Relaxed surfaces of La2HfO5 (Pnma)

Miller indices refer to the conventional cell with roughly a = 11.1 Å, b = 4.1 Å, c = 11.7 Å. A slab's termination, or an adsorbate's site, needn't be the most stable one. Unless it was free, the lattice is the bulk crystal's, which may come from another functional.

A (110) slab (12 Hf, 24 La and 60 O atoms), relaxed in r2SCAN:
96
Lattice="11.8531 0 0 0 11.897 0 0 0 26.9002" pbc="T T F"
O 9.503 3.095 7.821
O 9.408 7.343 7.894
O 9.746 11.362 7.87
Hf 10.234 1.324 8.373
La 10.595 5.329 8.439
La 10.85 9.176 8.442
O 0.055 7.191 9.043
O 6.342 8.084 8.959
O 6.279 1.202 9.096
O 0.101 1.543 9.115
La 7.459 3.197 9.324
Hf 8.074 7.407 9.415
La 7.594 11.152 9.443
O 2.974 2.907 9.573
O 8.58 5.385 9.606
O 3.286 6.414 9.708
O 2.966 10.548 9.723
O 8.998 9.176 9.799
O 9 1.31 9.903
La 4.21 0.734 10.168
Hf 3.748 4.571 10.218
La 4.39 8.616 10.151
O 11.429 4.719 10.57
O 11.655 9.957 10.58
O 5.583 4.102 10.679
O 5.678 10.684 10.737
La 0.899 2.61 10.988
La 1.081 6.709 11.073
Hf 1.59 10.51 11.176
O 2.113 0.575 11.494
O 8.152 7.299 11.507
O 8.136 3.15 11.582
O 2.387 8.689 11.589
O 8.439 11.331 11.692
O 2.541 4.594 11.757
Hf 8.989 1.372 11.995
La 9.462 5.218 12.054
La 9.737 9.234 12.122
O 4.898 1.22 12.473
O 10.767 1.863 12.54
O 5.061 7.908 12.45
O 10.935 7.148 12.556
La 6.129 3.308 13.001
Hf 6.821 7.362 13.071
La 6.33 11.128 13.055
O 7.351 5.413 13.34
O 1.504 10.548 13.309
O 1.51 2.794 13.42
O 7.721 9.103 13.48
O 7.726 1.349 13.591
O 1.88 6.484 13.56
La 2.9 0.769 13.845
Hf 2.409 4.535 13.829
La 3.102 8.589 13.899
O 10.149 4.749 14.344
O 10.316 10.034 14.36
O 4.333 10.677 14.427
O 4.169 3.989 14.45
La 11.346 2.663 14.778
La 11.622 6.679 14.846
Hf 0.242 10.525 14.906
O 6.69 7.303 15.144
O 0.792 0.566 15.208
O 6.843 3.208 15.311
O 1.094 8.747 15.318
O 1.079 4.598 15.393
O 7.117 11.322 15.406
Hf 7.641 1.387 15.724
La 8.15 5.188 15.827
La 8.332 9.287 15.912
O 3.553 1.213 16.163
O 3.648 7.795 16.221
O 9.428 1.94 16.32
O 9.654 7.178 16.33
La 4.841 3.281 16.749
Hf 5.483 7.326 16.682
La 5.021 11.163 16.732
O 0.23 10.587 16.997
O 0.232 2.721 17.102
O 6.265 1.349 17.177
O 5.944 5.483 17.192
O 0.651 6.512 17.294
O 6.256 8.99 17.328
La 1.637 0.745 17.457
Hf 1.157 4.49 17.485
La 1.772 8.7 17.576
O 9.129 10.354 17.786
O 2.952 10.695 17.804
O 2.889 3.813 17.942
O 9.176 4.706 17.858
La 10.233 2.721 18.458
La 10.488 6.568 18.461
Hf 10.85 10.573 18.528
O 11.338 0.535 19.031
O 11.676 4.554 19.006
O 11.581 8.802 19.08

A (001) slab (4 Hf, 8 La and 20 O atoms), relaxed in r2SCAN:
32
Lattice="3.9424 0 0 0 11.1782 0 0 0 26.438" pbc="T T F"
O 2.957 3.033 8.039
O 2.957 7.486 8.05
La 0.986 1.692 8.23
Hf 0.986 7.436 8.64
O 2.957 0.283 8.773
O 0.986 5.888 9.756
La 2.957 4.324 9.995
O 0.986 8.719 10.055
O 0.986 2.933 10.208
La 2.957 10.17 10.609
O 0.986 0.135 11.583
Hf 0.986 2.023 12.027
O 2.957 2.62 12.023
O 2.957 5.558 12.12
La 0.986 6.966 12.31
O 2.957 8.541 12.48
O 0.986 2.637 13.958
La 2.957 4.212 14.128
O 0.986 5.62 14.318
O 0.986 8.559 14.415
Hf 2.957 9.155 14.412
O 2.957 11.044 14.855
La 0.986 1.008 15.829
O 2.957 8.245 16.23
O 2.957 2.46 16.383
La 0.986 6.854 16.443
O 2.957 5.29 16.682
O 0.986 10.896 17.665
Hf 2.957 3.743 17.798
La 2.957 9.486 18.208
O 0.986 3.692 18.388
O 0.986 8.145 18.399

A (210) slab (24 Hf, 48 La and 120 O atoms), relaxed in r2SCAN with the first 64 atoms held:
192
Lattice="11.897 0 0 0 13.6793 0 0 0 33.5431" pbc="T T F"
O 4.731 2.87 14.335
O 3.179 6.378 14.272
O 7.306 6.391 14.263
O 1.217 9.709 14.335
O 2.77 13.218 14.272
O 10.539 13.231 14.263
O 9.999 2.738 14.428
O 7.846 9.578 14.428
O 11.347 6.083 14.481
O 6.498 12.922 14.481
Hf 1.399 5.61 14.814
Hf 4.549 12.449 14.814
La 2.633 1.832 15.067
La 5.199 5.185 15.114
La 3.316 8.671 15.067
La 0.749 12.024 15.114
La 6.698 1.633 15.207
La 11.148 8.472 15.207
La 9.264 4.986 15.254
La 8.581 11.825 15.254
Hf 10.498 1.208 15.507
Hf 7.348 8.047 15.507
O 0.549 0.735 15.841
O 5.399 7.574 15.841
O 1.898 4.079 15.894
O 4.05 10.919 15.894
O 8.718 0.439 16.049
O 7.165 3.947 15.987
O 9.127 7.279 16.049
O 10.68 10.787 15.987
O 4.591 0.426 16.058
O 1.358 7.266 16.058
O 2.77 1.811 17.494
O 10.539 1.824 17.485
O 3.179 8.651 17.494
O 7.306 8.663 17.485
O 9.999 5.011 17.649
O 4.731 5.142 17.556
O 7.846 11.85 17.649
O 1.217 11.982 17.556
O 6.498 1.515 17.702
O 11.347 8.355 17.702
Hf 4.549 1.042 18.036
Hf 1.399 7.882 18.036
La 0.749 0.617 18.336
La 2.633 4.104 18.289
La 5.199 7.457 18.336
La 3.316 10.944 18.289
La 6.698 3.905 18.429
La 11.148 10.745 18.429
La 8.581 0.418 18.476
La 9.264 7.258 18.476
Hf 10.498 3.48 18.729
Hf 7.348 10.32 18.729
O 0.549 3.007 19.062
O 1.898 6.351 19.116
O 5.399 9.847 19.062
O 4.05 13.191 19.116
O 7.165 6.22 19.208
O 10.68 13.06 19.208
O 4.591 2.699 19.28
O 8.718 2.711 19.271
O 1.358 9.538 19.28
O 9.127 9.551 19.271
O 3.055 1.824 7.695
O 2.893 8.664 7.695
O 11.429 1.523 7.942
O 6.416 8.362 7.942
O 7.32 1.699 8.011
O 10.526 8.539 8.011
O 8.053 5.038 8.133
O 9.793 11.878 8.133
O 1.197 5.169 8.284
O 4.751 12.008 8.284
Hf 1.392 1.15 8.478
Hf 4.556 7.99 8.478
La 9.243 0.427 8.745
La 5.255 0.647 8.689
La 3.244 4.095 8.693
La 8.603 7.267 8.745
La 0.693 7.486 8.689
La 2.704 10.935 8.693
La 11.139 3.954 8.882
La 6.707 10.793 8.882
Hf 7.401 3.461 9.03
Hf 10.445 10.301 9.03
O 5.371 3.109 9.344
O 0.577 9.949 9.344
O 4.074 6.348 9.413
O 1.875 13.188 9.413
O 9.197 2.726 9.64
O 10.667 6.19 9.622
O 8.648 9.566 9.64
O 7.178 13.029 9.622
O 1.384 2.631 9.751
O 4.564 9.471 9.751
O 4.736 0.645 11.054
O 7.308 4.044 11.073
O 3.165 4.108 11.058
O 1.212 7.485 11.054
O 2.783 10.947 11.058
O 10.538 10.884 11.073
O 9.935 0.407 11.165
O 7.911 7.247 11.165
O 11.362 3.793 11.263
O 6.483 10.633 11.263
Hf 1.4 3.36 11.677
Hf 4.549 10.2 11.677
La 3.326 6.42 11.826
La 2.622 13.259 11.826
La 5.227 2.93 11.865
La 0.722 9.769 11.865
La 9.248 2.679 12.034
La 11.118 6.218 11.987
La 8.597 9.519 12.034
La 6.727 13.058 11.987
Hf 7.364 5.747 12.261
Hf 10.481 12.587 12.261
O 5.396 5.326 12.589
O 0.552 12.166 12.589
O 1.878 1.814 12.721
O 4.071 8.653 12.721
O 7.164 1.657 12.777
O 1.358 5.04 12.832
O 9.133 4.987 12.83
O 10.682 8.496 12.777
O 8.713 11.827 12.83
O 4.59 11.88 12.832
O 10.539 4.049 20.711
O 2.764 4.102 20.713
O 3.184 10.942 20.713
O 7.307 10.889 20.711
O 7.826 0.436 20.822
O 1.215 0.593 20.766
O 10.019 7.276 20.822
O 4.733 7.433 20.766
O 6.501 3.763 20.954
O 11.345 10.603 20.954
Hf 4.533 3.342 21.282
Hf 1.416 10.182 21.282
La 2.649 6.411 21.509
La 3.3 13.25 21.509
La 0.779 2.871 21.556
La 5.17 9.711 21.556
La 8.57 2.67 21.717
La 6.67 6.16 21.678
La 9.275 9.509 21.717
La 11.175 13 21.678
Hf 10.497 5.73 21.866
Hf 7.348 12.569 21.866
O 0.535 5.296 22.28
O 5.414 12.136 22.28
O 3.986 1.843 22.378
O 1.962 8.682 22.378
O 10.685 1.605 22.489
O 4.589 5.046 22.47
O 8.732 4.982 22.485
O 7.161 8.445 22.489
O 9.114 11.822 22.485
O 1.359 11.885 22.47
O 10.513 6.458 23.792
O 7.333 13.298 23.792
O 1.23 2.9 23.921
O 2.7 6.363 23.904
O 4.719 9.74 23.921
O 3.248 13.203 23.904
O 7.823 2.741 24.13
O 10.022 9.581 24.13
O 6.526 5.981 24.199
O 11.32 12.82 24.199
Hf 4.496 5.628 24.513
Hf 1.452 12.468 24.513
La 0.758 5.136 24.661
La 5.19 11.975 24.661
La 3.294 1.823 24.798
La 8.653 4.995 24.85
La 2.654 8.663 24.798
La 9.193 11.834 24.85
La 11.204 1.603 24.854
La 6.642 8.443 24.854
Hf 7.341 1.1 25.065
Hf 10.505 7.94 25.065
O 10.7 3.921 25.259
O 7.146 10.761 25.259
O 3.844 4.052 25.41
O 2.104 10.891 25.41
O 1.371 0.551 25.532
O 4.577 7.391 25.532
O 5.481 0.727 25.601
O 0.468 7.567 25.601
O 9.004 0.426 25.848
O 8.842 7.265 25.848
